Relaxed surfaces of Mg3Bi2 (P-3m1)

Miller indices refer to the conventional cell with roughly a = 4.6 Å, c = 7.4 Å. A slab's termination, or an adsorbate's site, needn't be the most stable one. Unless it was free, the lattice is the bulk crystal's, which may come from another functional.

A (0001) slab (8 Bi and 12 Mg atoms), relaxed in r2SCAN+rVV10:
20
Lattice="4.6469 0 0 0 8.0487 0 0 0 29.2059" pbc="T T F"
Mg 0 0.064 8.325
Bi 0 2.764 8.8
Bi 2.323 6.579 8.816
Mg 2.323 1.472 9.954
Mg 0 5.272 10.022
Mg 0 2.624 11.826
Mg 2.323 6.753 11.858
Bi 0 5.354 12.94
Bi 2.323 1.343 12.988
Mg 0 0.037 14.601
Mg 2.323 3.987 14.605
Bi 0 2.681 16.218
Bi 2.323 6.719 16.266
Mg 0 5.32 17.348
Mg 2.323 1.4 17.38
Mg 2.323 6.801 19.184
Mg 0 2.553 19.251
Bi 2.323 1.26 20.406
Bi 0 5.494 20.389
Mg 2.323 3.96 20.881

A (0001) slab (4 Bi and 6 Mg atoms), relaxed in r2SCAN+rVV10:
10
Lattice="4.6469 0 0 -2.3235 4.0244 0 0 0 27.304" pbc="T T F"
Mg 0 2.683 7.478
Bi 2.323 1.341 8.223
Mg 0 0 9.986
Bi 0 2.683 11.611
Mg 2.323 1.341 12.701
Mg 0 2.683 14.603
Bi 2.323 1.341 15.693
Mg 0 0 17.318
Bi 0 2.683 19.081
Mg 2.323 1.341 19.826

A (01-11) slab (8 Bi and 12 Mg atoms), relaxed in r2SCAN+rVV10 with the first 10 atoms held:
20
Lattice="4.6469 0 0 -2.3235 8.3997 0 0 0 27.1459" pbc="T T F"
Mg 0 6.641 10.762
Bi 2.323 8.243 11.416
Mg 2.323 1.928 11.807
Bi 0 4.013 12.197
Mg 2.323 5.615 12.851
Mg 0 0.17 14.295
Bi 2.323 1.772 14.949
Mg 0 3.856 15.339
Bi 2.323 5.941 15.73
Mg 0 7.543 16.384
Mg 2.323 4.793 7.501
Bi 0 6.417 7.816
Mg 0 0.06 8.501
Bi 2.323 2.087 8.492
Mg 0 3.631 9.342
Mg 2.323 2.153 17.803
Mg 2.323 5.724 18.645
Bi 0 3.697 18.653
Bi 0 7.767 19.33
Mg 0 0.991 19.645

A (10-11) slab (8 Bi and 12 Mg atoms), relaxed in r2SCAN+rVV10:
20
Lattice="4.6469 0 0 2.3235 8.3997 0 0 0 28.193" pbc="T T F"
Bi 2.295 0.179 7.019
Mg 4.619 0.483 8.565
Mg 2.296 2.521 8.744
Mg 4.616 6.63 9.185
Bi 4.619 3.678 10.009
Bi 2.292 7.175 10.985
Mg 4.619 1.603 12.105
Mg 2.321 4.421 12.183
Mg 4.613 7.605 12.583
Bi 2.295 1.881 13.85
Bi 4.675 5.278 14.343
Mg 4.681 7.954 15.61
Mg 4.65 2.738 16.01
Mg 2.351 5.556 16.088
Bi 2.355 8.384 17.208
Bi 2.351 3.481 18.184
Mg 2.355 0.529 19.008
Mg 4.674 4.638 19.449
Mg 2.352 6.676 19.628
Bi 4.676 6.98 21.174

A (01-12) slab (24 Bi and 36 Mg atoms), relaxed in r2SCAN+rVV10 with the first 30 atoms held:
60
Lattice="9.2939 0 0 0 10.9152 0 0 0 30.7701" pbc="T T F"
Bi 2.323 8.034 12.361
Bi 6.97 8.034 12.361
Mg 0 9.761 12.462
Mg 4.647 9.761 12.462
Mg 0 5.935 12.667
Mg 4.647 5.935 12.667
Mg 0 2.109 12.872
Mg 4.647 2.109 12.872
Bi 2.323 3.836 12.972
Bi 6.97 3.836 12.972
Bi 0 0.086 15.08
Bi 4.647 0.086 15.08
Mg 2.323 1.813 15.18
Mg 6.97 1.813 15.18
Mg 2.323 8.903 15.385
Mg 6.97 8.903 15.385
Mg 2.323 5.076 15.59
Mg 6.97 5.076 15.59
Bi 0 6.804 15.69
Bi 4.647 6.804 15.69
Bi 2.323 3.054 17.798
Bi 6.97 3.054 17.798
Mg 0 4.781 17.898
Mg 4.647 4.781 17.898
Mg 0 0.955 18.103
Mg 4.647 0.955 18.103
Mg 0 8.044 18.308
Mg 4.647 8.044 18.308
Bi 2.323 9.771 18.409
Bi 6.97 9.771 18.409
Bi 2.282 8.582 7.387
Bi 7.012 8.582 7.387
Mg 0 6.835 7.554
Mg 4.647 7.203 7.846
Mg 0 10.07 7.961
Bi 0 4.74 9.489
Bi 4.647 5.01 9.628
Mg 2.205 6.628 9.817
Mg 7.089 6.628 9.817
Mg 2.433 9.948 10.039
Mg 6.861 9.948 10.039
Bi 0 0.874 10.212
Bi 4.647 0.909 10.203
Mg 2.41 2.989 10.157
Mg 6.884 2.989 10.157
Mg 2.41 3.9 20.613
Mg 6.884 3.9 20.613
Bi 0 6.016 20.558
Bi 4.647 5.98 20.567
Mg 2.433 7.857 20.732
Mg 6.861 7.857 20.732
Mg 2.205 0.262 20.953
Mg 7.089 0.262 20.953
Bi 4.647 1.88 21.142
Bi 0 2.15 21.282
Mg 0 7.735 22.809
Mg 4.647 10.602 22.924
Mg 0 0.055 23.216
Bi 2.282 9.223 23.384
Bi 7.012 9.223 23.384
